Relaxed structures from a DFT study of As on C's site at the intrinsic stacking fault on (111) in C (Fd-3m)

They can include metastable forms, forms that only their symmetry keeps from distorting, and reference structures, such as a clean host or a free molecule. Many lattices were held, and may come from another functional. Learned potentials proposed many of the starting structures, and made any amorphous part.

A periodic cell with the fault and a point defect at one site (1 As and 263 C atoms, charge +1), relaxed in r2SCAN:
264
Lattice="7.5537 -4.3611 0 0 8.7223 0 0 0 22.6721" pbc="T T T"
C 3.778 -2.181 1.511
C 6.296 -2.181 1.511
C 0.001 0 1.511
C 2.519 0 1.511
C 5.037 0 1.511
C 1.26 2.18 1.511
C 3.778 2.18 1.511
C 6.296 2.18 1.511
C 0.001 4.361 1.511
C 2.519 4.361 1.511
C 5.037 4.361 1.511
C 1.26 6.541 1.511
C 5.037 -2.907 2.023
C 1.26 -0.727 2.023
C 3.778 -0.727 2.022
C 6.296 -0.727 2.023
C 0.001 1.454 2.023
C 2.519 1.453 2.023
C 5.037 1.454 2.023
C 1.26 3.634 2.023
C 3.778 3.634 2.023
C 6.296 3.634 2.022
C 0.001 5.814 2.023
C 2.519 5.814 2.023
C 5.036 -2.907 3.562
C 1.26 -0.727 3.562
C 3.777 -0.727 3.56
C 6.295 -0.727 3.562
C 0.001 1.454 3.562
C 2.519 1.454 3.562
C 5.037 1.454 3.562
C 1.26 3.634 3.561
C 3.778 3.635 3.562
C 6.296 3.634 3.561
C 0.001 5.814 3.562
C 2.519 5.814 3.562
C 6.295 -3.634 4.073
C 2.519 -1.455 4.073
C 5.035 -1.453 4.073
C 1.26 0.727 4.074
C 3.778 0.727 4.073
C 6.296 0.727 4.075
C 0 2.908 4.073
C 2.519 2.908 4.073
C 5.038 2.908 4.073
C 1.26 5.086 4.073
C 3.778 5.088 4.075
C 0.001 7.268 4.073
C 6.294 -3.634 5.611
C 5.034 -1.453 5.611
C 1.26 0.727 5.612
C 3.779 0.727 5.611
C 6.295 0.727 5.615
C -0.001 2.908 5.611
C 2.52 2.908 5.611
C 5.039 2.909 5.611
C 1.26 5.085 5.611
C 3.778 5.088 5.615
C 0.001 7.266 5.611
C 2.519 7.266 5.611
C 3.777 -2.181 6.127
C 6.29 -2.178 6.12
C 2.521 -0.002 6.122
C 5.036 0 6.127
C 1.26 2.183 6.122
C 3.783 2.183 6.12
C 6.296 2.18 6.127
C 0.001 4.36 6.127
C 2.519 4.36 6.127
C 5.037 4.361 6.127
C 7.553 4.36 6.122
C 1.26 6.535 6.12
C 6.286 -2.175 7.654
C 2.524 -0.003 7.658
C 5.036 0.001 7.669
C 1.26 2.186 7.658
C 3.787 2.186 7.654
C 6.297 2.18 7.669
C 0 4.36 7.669
C 2.52 4.36 7.669
C 5.037 4.362 7.669
C 7.55 4.358 7.658
C 1.26 6.53 7.654
C 3.776 6.541 7.669
C 5.034 -2.906 8.181
C 7.537 -2.898 8.152
C 3.778 -0.727 8.183
C 6.293 -0.726 8.181
C 2.536 1.463 8.152
C 5.039 1.455 8.181
C 1.26 3.634 8.183
C 3.781 3.635 8.181
C 6.295 3.634 8.183
C 0.001 5.811 8.181
C 2.519 5.811 8.181
C 1.26 7.975 8.152
C 5.033 -2.905 9.725
C 7.532 -2.894 9.674
C 3.78 -0.728 9.73
C 6.291 -0.725 9.725
C 2.542 1.467 9.674
C 5.041 1.456 9.725
C 1.26 3.636 9.73
C 3.783 3.636 9.725
C 6.294 3.633 9.73
C 0.002 5.809 9.725
C 2.519 5.809 9.725
C 1.26 7.968 9.674
C 1.26 0.727 10.028
C 6.287 -3.631 10.242
C 5.034 -1.453 10.25
C 7.547 -1.448 10.243
C 3.787 0.73 10.242
C 6.296 0.727 10.247
C 2.527 2.913 10.242
C 5.04 2.909 10.25
C 3.778 5.088 10.247
C 0 7.259 10.243
C 2.52 7.259 10.243
C 1.26 5.085 10.25
C 5.028 -1.449 11.821
C 7.515 -1.411 11.826
As 1.26 0.727 11.811
C 3.835 0.74 11.826
C 6.296 0.727 11.819
C 5.046 2.912 11.821
C 7.538 2.851 11.826
C 2.559 2.95 11.826
C 1.26 5.078 11.821
C 3.778 5.088 11.819
C 6.239 5.101 11.826
C 2.536 7.212 11.826
C 6.274 -0.699 12.346
C 7.542 1.42 12.346
C 5.072 1.458 12.346
C 3.8 3.662 12.346
C 2.532 5.781 12.346
C 5.002 5.82 12.346
C 7.371 -2.802 12.419
C 3.779 -0.728 12.353
C 2.703 1.56 12.419
C 1.26 3.635 12.354
C 6.295 3.633 12.354
C 1.26 7.783 12.419
C 3.776 -0.726 13.922
C 6.288 -0.718 13.919
C 7.551 1.442 13.92
C 5.049 1.456 13.919
C 1.26 3.632 13.922
C 3.786 3.643 13.92
C 6.297 3.635 13.922
C 2.523 5.803 13.92
C 5.025 5.817 13.92
C 7.516 -2.886 13.953
C 2.558 1.475 13.953
C 1.26 7.951 13.953
C 5.034 -1.452 14.438
C 1.26 0.727 14.43
C 6.296 0.727 14.442
C 5.04 2.909 14.438
C 1.26 5.084 14.438
C 3.778 5.088 14.442
C 7.547 -1.441 14.453
C 3.794 0.727 14.453
C 2.527 2.92 14.453
C 7.548 2.893 14.453
C 6.281 5.088 14.453
C 2.526 7.255 14.453
C 5.036 -1.453 15.98
C 7.552 -1.448 15.985
C 1.26 0.727 15.975
C 3.785 0.725 15.986
C 6.296 0.727 15.982
C 2.521 2.914 15.985
C 5.038 2.908 15.98
C 7.55 2.902 15.985
C 1.26 5.087 15.98
C 3.778 5.088 15.982
C 6.289 5.087 15.985
C 2.523 7.263 15.985
C 3.78 -2.182 16.497
C 6.294 -2.18 16.495
C 2.521 -0.002 16.491
C 5.039 -0.001 16.497
C 1.26 2.183 16.491
C 3.78 2.181 16.495
C 6.294 2.179 16.497
C 0.001 4.363 16.497
C 2.519 4.363 16.497
C 5.035 4.36 16.497
C 7.553 4.36 16.491
C 1.26 6.539 16.495
C 3.779 -2.181 18.034
C 6.295 -2.18 18.033
C 0.001 0 18.031
C 2.519 0 18.031
C 5.038 -0.001 18.034
C 1.26 2.18 18.031
C 3.778 2.181 18.033
C 6.295 2.18 18.034
C 0.001 4.362 18.034
C 2.519 4.362 18.034
C 5.036 4.36 18.034
C 1.26 6.541 18.033
C 5.037 -2.908 18.546
C 1.26 -0.727 18.543
C 3.778 -0.727 18.544
C 6.296 -0.727 18.546
C 0.001 1.454 18.543
C 2.519 1.453 18.543
C 5.037 1.453 18.546
C 1.26 3.634 18.545
C 3.778 3.634 18.546
C 6.296 3.634 18.545
C 0.001 5.815 18.546
C 2.519 5.815 18.546
C 5.037 -2.908 20.084
C 1.26 -0.727 20.082
C 3.778 -0.727 20.083
C 6.296 -0.727 20.084
C 0.001 1.453 20.082
C 2.519 1.453 20.082
C 5.037 1.453 20.084
C 1.26 3.634 20.083
C 3.778 3.634 20.084
C 6.296 3.634 20.083
C 0.001 5.815 20.084
C 2.519 5.815 20.084
C 6.296 -3.635 20.595
C 2.519 -1.454 20.595
C 5.037 -1.454 20.595
C 1.26 0.727 20.594
C 3.778 0.727 20.595
C 6.296 0.727 20.595
C 0.001 2.907 20.595
C 2.519 2.907 20.595
C 5.037 2.907 20.595
C 1.26 5.088 20.595
C 3.778 5.088 20.595
C 0.001 7.268 20.595
C 6.296 -3.634 22.133
C 2.519 -1.454 22.133
C 5.037 -1.454 22.133
C 1.26 0.727 22.132
C 3.778 0.727 22.133
C 6.296 0.727 22.133
C 0.001 2.907 22.133
C 2.519 2.907 22.133
C 5.037 2.907 22.133
C 1.26 5.088 22.133
C 3.778 5.088 22.133
C 0.001 7.268 22.133
C 3.778 -2.181 22.645
C 6.296 -2.181 22.645
C 0.001 0 22.645
C 2.519 0 22.644
C 5.037 0 22.645
C 1.26 2.18 22.645
C 3.778 2.18 22.645
C 6.296 2.18 22.645
C 0.001 4.361 22.645
C 2.519 4.361 22.645
C 5.037 4.361 22.645
C 1.26 6.541 22.645

A periodic cell with the fault and a point defect at one site (1 As and 263 C atoms, charge +1), relaxed in r2SCAN:
264
Lattice="7.5537 -4.3611 0 0 8.7223 0 0 0 22.6721" pbc="T T T"
C 3.777 -2.181 1.508
C 6.295 -2.181 1.509
C 0.001 0 1.508
C 2.518 0 1.508
C 5.036 0 1.508
C 1.26 2.18 1.508
C 3.778 2.18 1.509
C 6.296 2.181 1.508
C 0.001 4.361 1.508
C 2.519 4.361 1.508
C 5.037 4.361 1.508
C 1.26 6.542 1.509
C 5.036 -2.908 2.02
C 1.26 -0.727 2.021
C 3.777 -0.727 2.019
C 6.295 -0.727 2.02
C 0.001 1.453 2.021
C 2.518 1.453 2.021
C 5.037 1.454 2.02
C 1.26 3.633 2.019
C 3.778 3.634 2.02
C 6.296 3.635 2.019
C 0.001 5.815 2.02
C 2.519 5.815 2.02
C 5.036 -2.907 3.559
C 1.26 -0.727 3.56
C 3.776 -0.727 3.557
C 6.295 -0.727 3.559
C 0.001 1.453 3.56
C 2.519 1.453 3.56
C 5.037 1.454 3.559
C 1.26 3.633 3.557
C 3.778 3.634 3.559
C 6.296 3.635 3.557
C 0.001 5.814 3.559
C 2.519 5.814 3.559
C 6.295 -3.634 4.07
C 2.519 -1.454 4.07
C 5.034 -1.452 4.068
C 1.26 0.726 4.073
C 3.778 0.727 4.07
C 6.296 0.727 4.071
C 0 2.907 4.07
C 2.519 2.907 4.071
C 5.039 2.909 4.068
C 1.26 5.084 4.068
C 3.778 5.088 4.071
C 0.001 7.268 4.07
C 6.293 -3.633 5.609
C 5.031 -1.451 5.605
C 7.552 -1.453 5.609
C 1.26 0.726 5.614
C 3.78 0.728 5.609
C 6.296 0.726 5.611
C 2.521 2.908 5.609
C 5.042 2.91 5.605
C 1.26 5.082 5.605
C 3.778 5.088 5.611
C 0.001 7.266 5.609
C 2.518 7.265 5.609
C 6.285 -2.175 6.112
C 2.52 -0.001 6.124
C 5.036 0.001 6.123
C 1.26 2.182 6.123
C 3.788 2.186 6.112
C 6.297 2.18 6.123
C 0 4.359 6.123
C 2.52 4.359 6.123
C 5.038 4.362 6.123
C 1.26 6.529 6.112
C 3.776 6.541 6.123
C -0.001 8.721 6.124
C 6.275 -2.169 7.64
C 3.798 2.192 7.64
C 1.26 6.518 7.64
C 2.527 -0.005 7.665
C 5.036 0.004 7.665
C 7.551 -0.002 7.665
C 1.26 2.19 7.665
C 6.299 2.178 7.665
C 2.522 4.359 7.665
C 5.037 4.365 7.665
C 7.546 4.356 7.665
C 3.774 6.54 7.665
C 7.518 -2.887 8.146
C 2.555 1.474 8.146
C 1.26 7.953 8.146
C 3.781 -0.729 8.183
C 6.288 -0.72 8.179
C 7.552 1.444 8.179
C 5.046 1.456 8.179
C 1.26 3.638 8.183
C 3.785 3.641 8.179
C 6.293 3.632 8.183
C 2.521 5.805 8.179
C 5.027 5.818 8.179
C 7.373 -2.803 9.661
C 3.78 -0.728 9.727
C 6.273 -0.701 9.731
C 7.543 1.422 9.731
C 5.07 1.46 9.731
C 2.699 1.558 9.661
C 1.26 3.637 9.727
C 6.293 3.633 9.727
C 3.8 3.66 9.731
C 2.53 5.783 9.731
C 5.003 5.821 9.731
C 1.26 7.787 9.661
C 7.515 -1.411 10.249
C 3.834 0.74 10.249
C 2.558 2.95 10.249
C 7.538 2.852 10.249
C 6.239 5.101 10.249
C 2.536 7.213 10.249
C 5.028 -1.449 10.256
As 1.26 0.727 10.265
C 6.295 0.727 10.253
C 5.045 2.912 10.256
C 1.26 5.078 10.255
C 3.778 5.088 10.253
C 6.287 -3.631 11.833
C 5.034 -1.452 11.826
C 7.547 -1.448 11.833
C 3.786 0.73 11.833
C 6.295 0.727 11.826
C 2.526 2.913 11.833
C 5.038 2.909 11.826
C 1.26 5.086 11.826
C 3.778 5.088 11.826
C -0.001 7.26 11.833
C 2.52 7.26 11.833
C 1.26 0.727 12.042
C 3.779 -0.728 12.35
C 1.26 3.636 12.35
C 6.294 3.634 12.35
C 5.032 -2.905 12.354
C 7.533 -2.895 12.404
C 6.291 -0.724 12.354
C 2.54 1.466 12.405
C 5.041 1.456 12.354
C 3.781 3.638 12.354
C 0 5.81 12.354
C 2.519 5.81 12.354
C 1.259 7.971 12.405
C 5.033 -2.906 13.92
C 3.776 -0.726 13.92
C 6.292 -0.724 13.92
C 5.04 1.456 13.92
C 1.26 3.633 13.92
C 3.781 3.637 13.92
C 6.297 3.635 13.92
C 0 5.811 13.92
C 2.519 5.811 13.92
C 7.538 -2.898 13.951
C 2.535 1.463 13.952
C 1.259 7.977 13.952
C 5.034 -1.452 14.437
C 7.55 -1.447 14.447
C 3.785 0.727 14.448
C 6.295 0.727 14.438
C 2.522 2.914 14.448
C 5.038 2.909 14.437
C 7.551 2.901 14.448
C 1.259 5.086 14.437
C 3.777 5.088 14.438
C 6.288 5.089 14.447
C 2.522 7.262 14.447
C 1.259 0.727 14.457
C 2.521 -1.456 15.983
C 5.036 -1.453 15.978
C 1.259 0.727 15.986
C 3.781 0.726 15.983
C 6.295 0.727 15.978
C -0.001 2.912 15.983
C 2.519 2.912 15.983
C 5.037 2.908 15.978
C 7.551 2.905 15.983
C 1.259 5.088 15.978
C 3.777 5.088 15.978
C 6.291 5.087 15.983
C 3.778 -2.181 16.493
C 6.294 -2.18 16.492
C 2.52 -0.001 16.494
C 5.038 0 16.493
C 1.259 2.183 16.494
C 3.779 2.182 16.492
C 6.294 2.18 16.493
C 0 4.363 16.493
C 2.519 4.363 16.493
C 5.035 4.361 16.493
C 7.552 4.36 16.494
C 1.259 6.541 16.492
C 3.778 -2.181 18.031
C 6.295 -2.18 18.031
C 0 0 18.031
C 2.519 0 18.031
C 5.037 0 18.031
C 1.26 2.182 18.031
C 3.778 2.181 18.031
C 6.294 2.18 18.031
C 0.001 4.362 18.031
C 2.518 4.362 18.031
C 5.036 4.361 18.031
C 1.259 6.541 18.031
C 5.036 -2.907 18.543
C 1.259 -0.727 18.542
C 3.778 -0.727 18.543
C 6.296 -0.726 18.543
C 0 1.454 18.542
C 2.519 1.454 18.543
C 5.036 1.454 18.543
C 1.26 3.635 18.543
C 3.777 3.635 18.543
C 6.295 3.634 18.543
C 0 5.815 18.543
C 2.519 5.815 18.543
C 5.037 -2.907 20.081
C 1.26 -0.727 20.081
C 3.778 -0.727 20.081
C 6.296 -0.727 20.081
C 0.001 1.454 20.081
C 2.519 1.454 20.081
C 5.036 1.454 20.081
C 1.26 3.635 20.081
C 3.777 3.634 20.081
C 6.295 3.634 20.081
C 0.001 5.815 20.081
C 2.519 5.815 20.081
C 6.295 -3.634 20.592
C 2.519 -1.453 20.592
C 5.037 -1.454 20.593
C 1.26 0.727 20.592
C 3.777 0.727 20.592
C 6.295 0.727 20.593
C 0.001 2.908 20.592
C 2.519 2.908 20.592
C 5.036 2.907 20.593
C 1.26 5.088 20.593
C 3.778 5.088 20.593
C 0.001 7.269 20.592
C 6.296 -3.634 22.131
C 2.519 -1.454 22.13
C 5.037 -1.454 22.131
C 1.26 0.727 22.13
C 3.778 0.727 22.13
C 6.295 0.727 22.131
C 0.001 2.907 22.13
C 2.519 2.907 22.13
C 5.037 2.907 22.13
C 1.26 5.088 22.131
C 3.778 5.088 22.131
C 0.001 7.268 22.13
C 3.777 -2.181 22.642
C 6.295 -2.181 22.642
C 0.001 0 22.642
C 2.518 0 22.642
C 5.036 0 22.642
C 1.26 2.18 22.642
C 3.778 2.18 22.642
C 6.296 2.18 22.642
C 0.001 4.361 22.642
C 2.519 4.361 22.642
C 5.037 4.361 22.642
C 1.26 6.542 22.642

A periodic cell with the fault and a point defect at one site (1 As and 263 C atoms, charge +1), relaxed in r2SCAN:
264
Lattice="7.5537 -4.3611 0 0 8.7223 0 0 0 22.6721" pbc="T T T"
C 3.777 -2.181 1.505
C 6.295 -2.18 1.505
C 0.001 0 1.505
C 2.518 0 1.506
C 5.036 0 1.505
C 1.259 2.181 1.506
C 3.778 2.181 1.506
C 6.296 2.181 1.506
C 0 4.361 1.505
C 2.518 4.361 1.504
C 5.037 4.361 1.506
C 1.259 6.541 1.506
C 5.036 -2.907 2.018
C 1.259 -0.727 2.017
C 3.778 -0.728 2.017
C 6.294 -0.726 2.017
C 0 1.454 2.017
C 2.518 1.454 2.018
C 5.037 1.454 2.017
C 1.259 3.635 2.017
C 3.778 3.635 2.017
C 6.297 3.635 2.017
C 0 5.815 2.018
C 2.518 5.813 2.017
C 5.036 -2.908 3.558
C 7.552 -2.907 3.555
C 3.778 -0.729 3.555
C 6.293 -0.726 3.554
C 2.518 1.454 3.557
C 5.038 1.454 3.555
C 1.258 3.636 3.555
C 3.779 3.636 3.555
C 6.297 3.635 3.555
C 0 5.815 3.558
C 2.518 5.812 3.555
C 1.259 7.993 3.555
C 6.295 -3.634 4.07
C 5.036 -1.454 4.07
C 7.549 -1.451 4.064
C 1.257 0.725 4.066
C 3.779 0.725 4.066
C 6.295 0.727 4.07
C 2.518 2.91 4.066
C 5.041 2.91 4.064
C 1.259 5.088 4.07
C 3.778 5.088 4.07
C 0.001 7.268 4.07
C 2.518 7.262 4.064
C 6.294 -3.634 5.612
C 5.036 -1.455 5.612
C 7.545 -1.449 5.598
C 1.254 0.724 5.602
C 3.783 0.724 5.602
C 6.296 0.727 5.612
C 2.518 2.914 5.602
C 5.045 2.913 5.598
C 1.258 5.088 5.612
C 3.778 5.088 5.612
C 0.001 7.267 5.612
C 2.518 7.258 5.598
C 6.293 -2.18 6.125
C 2.518 -0.021 6.096
C 5.039 -0.002 6.125
C 7.553 0.001 6.125
C 1.241 2.191 6.096
C 3.795 2.191 6.096
C 6.297 2.181 6.125
C 2.518 4.365 6.125
C 5.037 4.362 6.125
C 7.551 4.359 6.125
C 1.259 6.54 6.125
C 3.778 6.54 6.125
C 2.518 -0.026 7.62
C 1.236 2.194 7.62
C 3.8 2.194 7.62
C 3.778 -2.182 7.671
C 6.293 -2.181 7.67
C 5.043 -0.004 7.671
C 6.297 2.18 7.671
C 0 4.363 7.671
C 2.518 4.369 7.671
C 5.037 4.363 7.671
C 7.547 4.357 7.671
C 1.258 6.54 7.671
C 2.518 1.454 7.969
C 5.036 -2.907 8.188
C 7.545 -2.914 8.184
C 3.787 -0.732 8.184
C 6.301 -0.73 8.191
C 5.045 1.447 8.184
C 1.26 3.645 8.184
C 3.776 3.645 8.184
C 6.29 3.631 8.191
C 0 5.815 8.188
C 2.518 5.821 8.191
C 1.249 7.991 8.184
C 5.036 -2.908 9.737
C 7.497 -2.918 9.744
C 3.814 -0.771 9.744
C 6.303 -0.732 9.739
C 5.093 1.443 9.744
As 2.518 1.454 9.739
C 6.287 3.629 9.739
C 1.24 3.688 9.744
C 3.797 3.688 9.744
C 0 5.815 9.737
C 2.518 5.824 9.739
C 1.222 7.951 9.744
C 5.057 -1.482 10.26
C 7.552 -1.453 10.269
C 1.075 0.621 10.336
C 3.961 0.62 10.337
C 6.329 0.723 10.26
C 5.038 2.909 10.269
C 7.533 2.879 10.26
C 2.518 3.12 10.336
C 1.246 5.12 10.26
C 3.791 5.12 10.26
C 6.261 5.084 10.26
C 2.518 7.266 10.269
C 2.518 -1.452 11.837
C 5.043 -1.463 11.834
C 6.306 0.725 11.834
C 0.002 2.906 11.837
C 5.035 2.907 11.837
C 7.547 2.899 11.834
C 1.255 5.099 11.834
C 3.781 5.099 11.834
C 6.284 5.086 11.834
C 1.22 0.704 11.869
C 3.817 0.704 11.869
C 2.518 2.953 11.869
C 5.036 -2.908 12.36
C 7.538 -2.908 12.372
C 3.785 -0.74 12.372
C 6.298 -0.729 12.356
C 2.518 1.454 12.35
C 5.052 1.453 12.372
C 1.251 3.648 12.372
C 3.785 3.648 12.372
C 6.292 3.632 12.356
C 0 5.815 12.36
C 2.518 5.818 12.356
C 1.251 7.982 12.372
C 5.036 -2.908 13.923
C 7.548 -2.906 13.927
C 3.779 -0.733 13.928
C 6.295 -0.727 13.922
C 2.518 1.454 13.919
C 5.043 1.455 13.928
C 1.255 3.639 13.927
C 3.782 3.639 13.927
C 6.296 3.635 13.922
C 0 5.815 13.923
C 2.518 5.814 13.922
C 1.258 7.989 13.928
C 5.038 -1.455 14.441
C 7.551 -1.452 14.442
C 1.258 0.726 14.437
C 3.779 0.726 14.437
C 6.297 0.727 14.441
C 2.518 2.909 14.437
C 5.039 2.909 14.442
C 7.553 2.906 14.441
C 1.259 5.09 14.441
C 3.778 5.09 14.441
C 6.293 5.088 14.441
C 2.518 7.266 14.442
C 6.294 -3.635 15.978
C 2.518 -1.454 15.978
C 5.037 -1.454 15.978
C 1.26 0.727 15.976
C 3.777 0.727 15.976
C 6.296 0.727 15.978
C 0 2.908 15.978
C 2.518 2.907 15.976
C 5.037 2.908 15.978
C 1.259 5.089 15.978
C 3.777 5.089 15.978
C 0 7.268 15.978
C 3.778 -2.181 16.491
C 6.295 -2.181 16.491
C 0 0 16.489
C 2.518 0 16.488
C 5.037 0 16.489
C 1.259 2.181 16.488
C 3.777 2.181 16.488
C 6.295 2.181 16.491
C 0.001 4.361 16.491
C 2.518 4.361 16.489
C 5.036 4.361 16.491
C 1.259 6.542 16.491
C 3.777 -2.18 18.028
C 6.295 -2.181 18.028
C 0.001 0 18.027
C 2.518 0 18.027
C 5.036 0 18.027
C 1.26 2.18 18.027
C 3.777 2.18 18.027
C 6.295 2.18 18.028
C 0.001 4.361 18.028
C 2.518 4.361 18.027
C 5.036 4.361 18.028
C 1.259 6.542 18.028
C 5.036 -2.908 18.54
C 1.26 -0.727 18.539
C 3.777 -0.727 18.539
C 6.295 -0.727 18.54
C 0.001 1.454 18.539
C 2.518 1.454 18.539
C 5.036 1.454 18.539
C 1.259 3.634 18.539
C 3.777 3.634 18.54
C 6.295 3.634 18.54
C 0.001 5.815 18.54
C 2.518 5.815 18.54
C 5.036 -2.907 20.078
C 1.259 -0.727 20.078
C 3.777 -0.727 20.078
C 6.295 -0.727 20.078
C 0.001 1.454 20.077
C 2.518 1.454 20.077
C 5.036 1.454 20.078
C 1.259 3.634 20.078
C 3.777 3.634 20.078
C 6.295 3.634 20.078
C 0 5.815 20.078
C 2.518 5.815 20.078
C 6.295 -3.634 20.589
C 2.518 -1.454 20.589
C 5.036 -1.454 20.589
C 1.26 0.727 20.589
C 3.777 0.727 20.589
C 6.295 0.727 20.589
C 0 2.907 20.589
C 2.518 2.907 20.589
C 5.036 2.907 20.589
C 1.259 5.088 20.589
C 3.777 5.088 20.589
C 0 7.269 20.589
C 6.295 -3.634 22.127
C 2.518 -1.454 22.128
C 5.036 -1.454 22.127
C 1.259 0.727 22.127
C 3.777 0.727 22.127
C 6.295 0.727 22.127
C 0 2.907 22.127
C 2.518 2.907 22.127
C 5.036 2.907 22.128
C 1.259 5.088 22.127
C 3.777 5.088 22.127
C 0 7.269 22.127
C 3.777 -2.181 22.639
C 6.295 -2.18 22.639
C 0.001 0 22.639
C 2.518 0 22.639
C 5.036 0 22.639
C 1.259 2.18 22.639
C 3.777 2.181 22.639
C 6.295 2.181 22.639
C 0 4.361 22.639
C 2.518 4.361 22.639
C 5.036 4.361 22.639
C 1.259 6.542 22.639
